Relaxed point defects in Sc6Zr2WC8 (R-3)

Each is one defect in a periodic cell, named by the atoms that it adds and removes. Nearby atoms may have rearranged, and its site needn't be the most stable one. Unless it was free, the lattice is the bulk crystal's, which may come from another functional.

One interstitial He atom (C8HeSc6WZr2), relaxed in r2SCAN with the lattice free:
18
Lattice="0 -3.2913 8.1127 -2.8504 -8.2283 8.1127 8.5511 14.811 -24.3382" pbc="T T T"
He 5.701 6.583 -16.099
Sc 7.506 9.719 -14.687
C 6.575 8.281 -13.344
Zr 5.701 6.583 -12.13
C 4.669 4.899 -10.786
Sc 3.619 3.296 -9.445
C 2.85 1.646 -8.026
Sc 4.664 5.097 -6.574
C 3.792 3.199 -5.231
W 2.85 1.646 -3.955
C 1.908 0.09 -2.673
Sc 1.037 -1.805 -1.332
C 0 -3.291 0.122
Sc 2.082 -0.005 1.539
C 1.034 -1.607 2.882
Zr 0 -3.291 4.226
C -0.876 -4.989 5.439
Sc -1.805 -6.428 6.781
